Relaxed structures: Ti2As

In Ti2As, every Ti atom was replaced by Zr or Nb. Each began in the structure of Ti2As, and the atoms and the lattice relaxed within its symmetry.

Ti2As (I4/mmm), relaxed in MS-B86bl (VASP):
{"group": "I4/mmm", "cell": {"a": 3.677, "c": 14.194}, "sites": [["As", "4e", 0, 0, 0.3631], ["Ti", "4c", 0, 0.5, 0], ["Ti", "4e", 0, 0, 0.179]]}

Ti2As (I4/mmm), relaxed in HISS (our DFT code):
{"group": "I4/mmm", "cell": {"a": 3.642, "c": 14.05}, "sites": [["As", "4e", 0, 0, 0.3629], ["Ti", "4c", 0, 0.5, 0], ["Ti", "4e", 0, 0, 0.1803]]}

Ti2As (I4/mmm), relaxed in HSE06 (our DFT code):
{"group": "I4/mmm", "cell": {"a": 3.651, "c": 14.124}, "sites": [["As", "4e", 0, 0, 0.363], ["Ti", "4c", 0, 0.5, 0], ["Ti", "4e", 0, 0, 0.18]]}

Zr2As (I4/mmm), relaxed in PBEsol (our DFT code):
{"group": "I4/mmm", "cell": {"a": 3.903, "c": 15.057}, "sites": [["As", "4e", 0, 0, 0.3622], ["Zr", "4c", 0, 0.5, 0], ["Zr", "4e", 0, 0, 0.179]]}

Zr2As (I4/mmm), relaxed in MS-B86bl (VASP):
{"group": "I4/mmm", "cell": {"a": 3.943, "c": 15.171}, "sites": [["As", "4e", 0, 0, 0.3624], ["Zr", "4c", 0, 0.5, 0], ["Zr", "4e", 0, 0, 0.1792]]}

Zr2As (I4/mmm), relaxed in HSE06 (our DFT code):
{"group": "I4/mmm", "cell": {"a": 3.93, "c": 15.165}, "sites": [["As", "4e", 0, 0, 0.3628], ["Zr", "4c", 0, 0.5, 0], ["Zr", "4e", 0, 0, 0.1798]]}

Nb2As (I4/mmm), unstable to distortion according to a learned potential, relaxed in PBEsol (our DFT code):
{"group": "I4/mmm", "cell": {"a": 3.806, "c": 13.917}, "sites": [["As", "4e", 0, 0, 0.3593], ["Nb", "4c", 0, 0.5, 0], ["Nb", "4e", 0, 0, 0.1726]]}

Nb2As (I4/mmm), unstable to distortion according to a learned potential, relaxed in MS-B86bl (VASP):
{"group": "I4/mmm", "cell": {"a": 3.829, "c": 13.952}, "sites": [["As", "4e", 0, 0, 0.3596], ["Nb", "4c", 0, 0.5, 0], ["Nb", "4e", 0, 0, 0.1726]]}

Nb2As (I4/mmm), unstable to distortion according to a learned potential, relaxed in HISS (our DFT code):
{"group": "I4/mmm", "cell": {"a": 3.817, "c": 13.864}, "sites": [["As", "4e", 0, 0, 0.3601], ["Nb", "4c", 0, 0.5, 0], ["Nb", "4e", 0, 0, 0.1724]]}

Nb2As (I4/mmm), unstable to distortion according to a learned potential, relaxed in HSE06 (our DFT code):
{"group": "I4/mmm", "cell": {"a": 3.83, "c": 13.879}, "sites": [["As", "4e", 0, 0, 0.3597], ["Nb", "4c", 0, 0.5, 0], ["Nb", "4e", 0, 0, 0.1716]]}

Zr2As (I4/mmm), held on the lattice of Ti2As, relaxed in r2SCAN (our DFT code):
{"group": "I4/mmm", "cell": {"a": 3.67, "c": 14.159}, "sites": [["As", "4e", 0, 0, 0.3604], ["Zr", "4c", 0, 0.5, 0], ["Zr", "4e", 0, 0, 0.1788]]}

Zr2As (I4/mmm), held on the lattice of Ti2As, relaxed in PBEsol (our DFT code):
{"group": "I4/mmm", "cell": {"a": 3.631, "c": 14.087}, "sites": [["As", "4e", 0, 0, 0.3605], ["Zr", "4c", 0, 0.5, 0], ["Zr", "4e", 0, 0, 0.179]]}

Zr2As (I4/mmm), held on the lattice of Ti2As, relaxed in MS-B86bl (VASP):
{"group": "I4/mmm", "cell": {"a": 3.677, "c": 14.194}, "sites": [["As", "4e", 0, 0, 0.3607], ["Zr", "4c", 0, 0.5, 0], ["Zr", "4e", 0, 0, 0.1789]]}

Zr2As (I4/mmm), held on the lattice of Ti2As, relaxed in HSE06 (our DFT code):
{"group": "I4/mmm", "cell": {"a": 3.651, "c": 14.123}, "sites": [["As", "4e", 0, 0, 0.361], ["Zr", "4c", 0, 0.5, 0], ["Zr", "4e", 0, 0, 0.1793]]}
